Relaxed structures: Fd-3m Mg2GeO4(110) on P42/mnm SnO2(100)

1 cell of Mg2GeO4(110) on 3 of SnO2(100), with [1-10] along [01-1]; the film is strained by +0.1% and −4.5% in the plane and +1.8% along its normal. The learned potential PET-MAD placed the film on the substrate, for up to three pairs of terminations. DFT then relaxed up to 6 Å on each side of the interface, with the rest of the substrate held and the rest of the film rigid, and the same atoms of each slab alone.

The interface (14 Ge, 28 Mg, 104 O and 24 Sn atoms), relaxed in r2SCAN+rVV10:
170
Lattice="3.2048 4.7519 0 -6.4097 4.7519 0 0 0 53.76" pbc="T T F"
O -0.001 1.725 6.913
O -3.206 6.477 6.913
O -0.001 6.477 6.913
Sn -1.603 2.321 7.947
Sn -4.808 7.073 7.947
Sn -1.603 7.073 7.947
O -3.205 3.425 8.806
O 0 3.425 8.806
O -3.205 8.177 8.806
O -4.809 5.725 9.464
O -1.604 5.725 9.464
O 1.601 5.725 9.464
Sn -0.001 0.005 10.349
Sn -3.206 4.757 10.349
Sn -0.001 4.757 10.349
O -4.809 3.822 11.257
O -1.604 3.822 11.257
O 1.601 3.822 11.257
O 0 1.451 11.808
O -3.205 6.203 11.808
O 0 6.203 11.808
Sn -1.602 2.376 12.721
Sn 1.602 2.376 12.721
Sn -1.602 7.128 12.721
O -3.205 3.299 13.644
O 0 3.3 13.644
O -3.205 8.052 13.644
O -4.807 5.676 14.173
O -1.602 5.676 14.173
O 1.602 5.676 14.173
Sn 0 0 15.097
Sn -3.205 4.752 15.097
Sn 0 4.752 15.097
O -4.807 3.828 16.02
O -1.602 3.828 16.02
O 1.602 3.828 16.02
O 0 1.452 16.549
O -3.205 6.204 16.549
O 0 6.204 16.549
Sn -1.602 2.376 17.473
Sn 1.602 2.376 17.473
Sn -1.602 7.128 17.473
O -3.205 3.299 18.396
O 0 3.3 18.396
O -3.205 8.052 18.396
O -4.807 5.676 18.925
O -1.602 5.676 18.925
O 1.602 5.676 18.925
Sn 0 0 19.849
Sn -3.205 4.752 19.849
Sn 0 4.752 19.849
O -4.81 3.815 20.745
O 1.589 3.844 20.746
O -1.584 3.787 20.753
O 0.023 1.455 21.341
O -0.024 6.136 21.345
O -3.208 6.213 21.292
Sn -1.593 2.308 22.207
Sn 1.613 2.463 22.221
Sn -1.645 7.138 22.243
O -3.155 3.306 22.942
O -3.254 8.229 23.018
O -0.02 3.274 23.308
O -4.689 5.788 23.624
O -1.644 5.716 23.771
O 1.558 5.727 23.839
Sn -3.211 4.586 24.428
Sn 0.096 0.201 24.594
Sn -0.032 4.686 24.83
O -4.843 3.604 24.901
O -1.861 3.853 25.728
O 1.942 3.973 25.811
O -5.408 5.923 26.149
O -0.464 6.027 26.231
Mg -2.093 7.125 26.182
Mg -2.815 2.441 27.533
O -2.997 6.006 27.482
O -4.546 3.592 27.596
Ge 1.715 4.297 27.647
Mg -1.336 4.827 27.642
Ge -4.662 5.372 27.615
O -1.312 1.242 27.703
O 0.153 3.605 27.652
O -3.759 8.357 29.001
Mg -0.544 2.43 29.054
O -2.188 3.662 29.057
O -5.326 5.97 29.123
O -0.538 6.009 29.087
Mg -2.133 7.182 29.072
O -2.928 5.998 30.542
O -1.335 1.286 30.567
O -4.59 3.592 30.557
O 0.227 3.634 30.555
Ge -2.949 4.224 30.556
Mg -6.176 4.81 30.553
Ge 0.229 5.407 30.561
Mg -4.559 7.188 30.552
Mg -0.557 2.439 32.034
O -5.342 5.981 32.015
Mg -2.16 7.192 32.034
O -3.787 8.399 32.016
O -2.183 3.648 32.052
O -0.534 5.982 32.053
O -1.318 1.235 33.513
Mg -2.961 2.438 33.513
O -4.605 3.643 33.513
O 0.221 3.583 33.513
Ge 1.862 4.22 33.514
Mg -1.359 4.814 33.513
Ge -4.581 5.41 33.513
O -2.94 6.047 33.513
Mg -0.558 2.44 34.993
O -2.184 3.647 34.974
O -5.342 5.982 35.011
O -0.534 5.981 34.973
Mg -2.159 7.191 34.992
O -3.786 8.4 35.011
O -1.337 1.295 36.472
O -4.587 3.583 36.471
O 0.202 3.643 36.472
Ge -2.945 4.22 36.472
Mg -6.167 4.814 36.471
Ge 0.226 5.41 36.471
O -2.92 5.987 36.471
Mg -4.563 7.19 36.471
O -5.342 5.981 37.931
O -3.787 8.399 37.932
Mg -0.557 2.439 37.95
O -2.183 3.648 37.969
O -0.534 5.982 37.969
Mg -2.16 7.192 37.951
O -1.318 1.235 39.43
Mg -2.961 2.438 39.43
O -4.605 3.643 39.43
O 0.221 3.583 39.43
Ge 1.862 4.22 39.43
Mg -1.359 4.814 39.429
Ge -4.581 5.41 39.429
O -2.94 6.047 39.43
Mg -0.558 2.44 40.909
O -2.184 3.647 40.891
O -5.342 5.982 40.928
O -0.534 5.981 40.89
Mg -2.159 7.191 40.909
O -3.786 8.4 40.927
O -1.349 1.313 42.38
O -4.571 3.611 42.416
O 0.193 3.638 42.383
Ge -2.91 4.205 42.4
Mg -6.216 4.803 42.369
Ge 0.232 5.405 42.391
O -2.944 5.981 42.416
Mg -4.569 7.234 42.371
O -5.381 6.006 43.747
O -0.557 6.004 43.846
Mg -2.147 7.178 43.875
O -3.745 8.357 43.868
Mg -0.567 2.464 43.958
O -2.213 3.684 43.963
Ge -4.5 5.284 45.001
O -1.284 1.208 45.292
O 0.232 3.592 45.347
Mg -2.894 2.269 45.409
O -4.535 3.635 45.407
Ge 1.857 4.218 45.429
Mg -1.212 4.869 45.412
O -3.023 5.992 45.446
O -0.776 6.198 46.745
Mg -2.299 7.291 46.826
O -3.739 8.467 46.851

The strained slab of Fd-3m Mg2GeO4(110) alone (14 Ge, 28 Mg and 56 O atoms), relaxed in r2SCAN+rVV10:
98
Lattice="3.2048 4.7519 0 -6.4097 4.7519 0 0 0 34.56" pbc="T T F"
Mg -2.426 7.317 6.942
O -1.011 6.106 7.09
O -3.203 9.184 7.204
O -3.942 6.279 7.442
Ge -5.034 5.25 8.228
Mg -3.039 2.303 8.318
O 0.328 3.546 8.262
O -4.462 3.599 8.429
Ge 1.859 4.318 8.419
Mg -1.168 4.762 8.367
O -1.455 1.295 8.487
Mg -0.557 2.451 9.766
O -2.168 3.693 9.756
O -5.42 5.931 9.822
O -3.738 8.343 9.85
O -0.585 5.962 9.891
Mg -2.066 7.253 9.905
O -1.346 1.302 11.325
O 0.217 3.623 11.294
Ge -2.917 4.238 11.285
Mg -6.187 4.815 11.33
Ge 0.239 5.393 11.342
O -2.936 6.011 11.265
Mg -4.576 7.165 11.27
O -4.558 3.62 11.352
Mg -0.562 2.445 12.79
O -2.189 3.654 12.808
O -5.347 5.987 12.771
O -0.54 5.988 12.809
Mg -2.166 7.198 12.79
O -3.792 8.405 12.772
O -1.323 1.241 14.269
Mg -2.966 2.444 14.269
O -4.61 3.648 14.269
O 0.215 3.588 14.269
Ge 1.857 4.226 14.269
Mg -1.365 4.82 14.269
Ge -4.587 5.416 14.269
O -2.945 6.053 14.269
Mg -0.563 2.446 15.749
O -2.19 3.653 15.73
O -0.54 5.987 15.729
Mg -2.165 7.197 15.748
O -5.347 5.988 15.767
O -3.791 8.406 15.767
O -1.343 1.301 17.228
O -4.592 3.588 17.227
O 0.197 3.648 17.228
Ge -2.95 4.226 17.228
Mg -6.172 4.82 17.227
Ge 0.22 5.416 17.227
O -2.926 5.993 17.227
Mg -4.569 7.196 17.227
Mg -0.562 2.445 18.706
O -2.189 3.654 18.725
O -5.347 5.987 18.688
O -0.54 5.988 18.725
Mg -2.166 7.198 18.707
O -3.792 8.405 18.689
O -1.323 1.241 20.186
Mg -2.966 2.444 20.186
O -4.61 3.648 20.186
O 0.215 3.588 20.186
Ge 1.857 4.226 20.186
Mg -1.365 4.82 20.185
Ge -4.587 5.416 20.186
O -2.945 6.053 20.186
O -2.19 3.653 21.647
O -0.54 5.987 21.646
Mg -0.563 2.446 21.666
O -5.347 5.988 21.684
Mg -2.165 7.197 21.665
O -3.791 8.406 21.683
O -1.355 1.319 23.136
O 0.188 3.644 23.139
Mg -6.221 4.809 23.125
Ge 0.226 5.411 23.147
Mg -4.575 7.24 23.127
O -4.577 3.617 23.172
Ge -2.915 4.211 23.156
O -2.95 5.987 23.172
O -5.387 6.012 24.503
O -0.563 6.01 24.602
Mg -2.153 7.183 24.631
O -3.75 8.363 24.624
Mg -0.573 2.47 24.714
O -2.218 3.69 24.719
Ge -4.505 5.29 25.757
O -1.29 1.214 26.049
O 0.226 3.597 26.103
Mg -2.9 2.275 26.165
O -4.54 3.641 26.163
Ge 1.852 4.224 26.185
Mg -1.218 4.874 26.168
O -3.028 5.998 26.201
O -0.781 6.204 27.501
Mg -2.305 7.297 27.582
O -3.744 8.473 27.607

The interface (14 Ge, 28 Mg, 104 O and 24 Sn atoms), relaxed in r2SCAN+rVV10:
170
Lattice="3.2048 4.7519 0 -6.4097 4.7519 0 0 0 53.76" pbc="T T F"
O -0.001 1.725 6.745
O -3.206 6.477 6.745
O -0.001 6.477 6.745
Sn -1.603 2.321 7.78
Sn -4.808 7.073 7.78
Sn -1.603 7.073 7.78
O -3.205 3.425 8.639
O 0 3.425 8.639
O -3.205 8.177 8.639
O -4.809 5.725 9.297
O -1.604 5.725 9.297
O 1.601 5.725 9.297
Sn -0.001 0.005 10.181
Sn -3.206 4.757 10.181
Sn -0.001 4.757 10.181
O -4.809 3.822 11.089
O -1.604 3.822 11.089
O 1.601 3.822 11.089
O 0 1.451 11.64
O -3.205 6.203 11.64
O 0 6.203 11.64
Sn -1.602 2.376 12.553
Sn 1.602 2.376 12.553
Sn -1.602 7.128 12.553
O -3.205 3.299 13.477
O 0 3.3 13.477
O -3.205 8.052 13.477
O -4.807 5.676 14.006
O -1.602 5.676 14.006
O 1.602 5.676 14.006
Sn 0 0 14.929
Sn -3.205 4.752 14.929
Sn 0 4.752 14.929
O -4.807 3.828 15.853
O -1.602 3.828 15.853
O 1.602 3.828 15.853
O 0 1.452 16.382
O -3.205 6.204 16.382
O 0 6.204 16.382
Sn -1.602 2.376 17.305
Sn 1.602 2.376 17.305
Sn -1.602 7.128 17.305
O -3.205 3.299 18.229
O 0 3.3 18.229
O -3.205 8.052 18.229
O -4.807 5.676 18.758
O -1.602 5.676 18.758
O 1.602 5.676 18.758
Sn 0 0 19.681
Sn -3.205 4.752 19.681
Sn 0 4.752 19.681
O -4.801 3.806 20.556
O -1.6 3.82 20.625
O 1.591 3.833 20.578
O 0.018 1.481 21.095
O -3.195 6.154 21.191
O -0.033 6.189 21.153
Sn -1.598 2.321 22.041
Sn 1.612 2.416 22.037
Sn -1.619 7.154 22.061
O -3.196 8.227 22.79
O -3.231 3.331 22.962
O 0.007 3.258 23.041
O -4.843 5.697 23.467
O 1.555 5.719 23.548
O -1.658 6.13 23.88
Sn -3.172 4.895 24.34
Sn 3.144 4.741 24.434
Mg 0.264 6.609 24.866
Sn 0.108 3.365 25.069
O -1.946 3.565 25.133
O 2.108 3.212 25.193
O -4.723 4.532 25.731
O -0.593 1.603 25.774
O 0.166 5.058 26.096
O -0.634 7.113 27.404
O -2.31 4.814 27.489
Mg -2.185 8.266 27.468
Ge -0.497 1.524 27.604
O 1.019 2.345 27.578
O 2.644 4.58 27.638
Ge -0.69 5.386 27.616
Mg -3.919 5.861 27.579
O -1.437 2.272 28.902
Mg -3.007 3.503 28.856
Mg 1.778 3.486 28.969
O -4.641 4.68 28.988
O 0.138 4.696 29.009
O -3.001 7.043 28.961
Mg -0.639 3.477 30.446
O -2.262 4.669 30.44
Ge -2.242 6.443 30.448
O -0.604 7.091 30.417
O 0.987 2.28 30.455
O 2.546 4.642 30.473
Ge -5.426 5.26 30.466
Mg 0.963 5.86 30.455
O -1.409 2.266 31.91
Mg -3.036 3.473 31.928
Mg 1.77 3.474 31.928
O -4.662 4.683 31.947
O 0.146 4.684 31.909
O -3.013 7.017 31.946
Ge -0.649 1.694 33.407
O 0.993 2.331 33.407
O -2.256 4.618 33.407
O 2.531 4.678 33.407
Ge -0.615 5.255 33.407
Mg -3.837 5.851 33.407
O -0.591 7.023 33.407
Mg -2.235 8.227 33.407
O -1.41 2.265 34.904
Mg -3.037 3.474 34.886
Mg 1.771 3.473 34.887
O -4.662 4.684 34.867
O 0.145 4.683 34.905
O -3.012 7.018 34.868
O 1.011 2.271 36.365
Mg -0.633 3.475 36.365
O 2.551 4.618 36.366
O -2.276 4.678 36.365
Ge -5.422 5.255 36.365
Mg 0.97 5.851 36.365
Ge -2.251 6.445 36.366
O -0.609 7.083 36.365
O -1.409 2.266 37.826
Mg -3.036 3.473 37.845
Mg 1.77 3.474 37.844
O 0.146 4.684 37.825
O -4.662 4.683 37.863
O -3.013 7.017 37.863
Ge -0.649 1.694 39.324
O 0.993 2.331 39.324
O -2.256 4.618 39.324
O 2.531 4.678 39.324
Ge -0.615 5.255 39.323
Mg -3.837 5.851 39.323
O -0.591 7.023 39.324
Mg -2.235 8.227 39.324
O -1.41 2.265 40.821
Mg -3.037 3.474 40.803
Mg 1.771 3.473 40.803
O -4.662 4.684 40.784
O 0.145 4.683 40.822
O -3.012 7.018 40.785
Ge -5.477 5.285 42.224
Ge -2.215 6.409 42.23
O 0.984 2.299 42.292
Mg -0.628 3.478 42.299
O 2.517 4.622 42.3
O -2.227 4.65 42.278
Mg 0.963 5.859 42.339
O -0.598 7.081 42.31
O -4.599 4.643 43.616
O -3.076 7.02 43.636
O -1.361 2.272 43.751
Mg -2.932 3.478 43.859
Mg 1.634 3.49 43.936
O 0.124 4.795 43.965
Mg -3.884 5.857 44.922
Mg -2.223 8.19 44.863
Ge -0.603 1.492 45.214
O 2.729 4.508 45.207
O 1.011 2.15 45.312
O -2.372 4.805 45.328
O -0.733 7.214 45.433
Ge -0.532 5.437 45.547
O -1.729 1.711 46.48
Mg -2.057 3.52 46.783
O -0.489 4.581 47.029

The strained slab of Fd-3m Mg2GeO4(110) alone (14 Ge, 28 Mg and 56 O atoms), relaxed in r2SCAN+rVV10:
98
Lattice="3.2048 4.7519 0 -6.4097 4.7519 0 0 0 34.56" pbc="T T F"
O -0.524 4.486 6.615
Mg -2.124 3.458 6.915
O -1.808 1.621 7.203
Ge -0.495 5.415 8.058
O -0.752 7.202 8.172
O 0.974 2.119 8.32
O -2.382 4.793 8.327
Ge -0.631 1.446 8.444
O 2.709 4.463 8.434
Mg -3.906 5.832 8.703
Mg -2.238 8.154 8.78
Mg 1.609 3.456 9.71
O 0.115 4.775 9.667
Mg -2.948 3.473 9.79
O -1.383 2.252 9.891
O -4.624 4.623 10.022
O -3.101 6.991 10.005
Mg -0.646 3.458 11.345
O 2.495 4.598 11.34
Mg 0.941 5.835 11.304
O -0.619 7.062 11.325
O 0.96 2.276 11.35
O -2.245 4.626 11.368
Ge -5.497 5.26 11.422
Ge -2.235 6.386 11.413
O -1.429 2.243 12.825
Mg -3.055 3.45 12.843
Mg 1.751 3.451 12.843
O 0.126 4.661 12.824
O -4.681 4.66 12.862
O -3.032 6.994 12.861
Ge -0.668 1.67 14.322
O 0.973 2.308 14.322
O -2.276 4.595 14.322
O 2.512 4.655 14.322
Ge -0.634 5.232 14.322
Mg -3.856 5.828 14.322
O -0.611 7 14.322
Mg -2.255 8.204 14.322
O -1.43 2.242 15.82
Mg 1.752 3.45 15.802
Mg -3.056 3.451 15.801
O -4.681 4.661 15.782
O 0.126 4.66 15.82
O -3.031 6.995 15.783
O 0.992 2.248 17.281
Mg -0.653 3.452 17.28
O 2.531 4.595 17.281
O -2.295 4.655 17.28
Ge -5.441 5.232 17.28
Mg 0.951 5.828 17.28
Ge -2.271 6.422 17.281
O -0.629 7.059 17.28
O -1.429 2.243 18.741
O 0.126 4.661 18.741
Mg -3.055 3.45 18.76
Mg 1.751 3.451 18.759
O -4.681 4.66 18.778
O -3.032 6.994 18.778
Ge -0.668 1.67 20.239
O 0.973 2.308 20.239
O -2.276 4.595 20.239
O 2.512 4.655 20.239
Ge -0.634 5.232 20.238
Mg -3.856 5.828 20.238
O -0.611 7 20.239
Mg -2.255 8.204 20.239
O -1.43 2.242 21.736
Mg 1.752 3.45 21.718
Mg -3.056 3.451 21.718
O -4.681 4.661 21.699
O 0.126 4.66 21.737
O -3.031 6.995 21.7
Ge -5.496 5.261 23.14
Ge -2.234 6.386 23.145
O 0.964 2.276 23.207
Mg -0.647 3.454 23.214
O -2.247 4.627 23.193
O 2.498 4.599 23.215
O -0.617 7.057 23.225
Mg 0.944 5.835 23.254
O -4.619 4.62 24.531
O -3.095 6.997 24.551
O -1.381 2.249 24.666
Mg -2.952 3.455 24.774
Mg 1.615 3.466 24.851
O 0.104 4.772 24.88
Mg -3.904 5.834 25.838
Mg -2.242 8.167 25.778
Ge -0.622 1.468 26.129
O 2.709 4.484 26.122
O 0.992 2.127 26.227
O -2.392 4.782 26.243
O -0.752 7.191 26.349
Ge -0.551 5.414 26.462
O -1.748 1.688 27.395
Mg -2.076 3.496 27.698
O -0.508 4.558 27.944
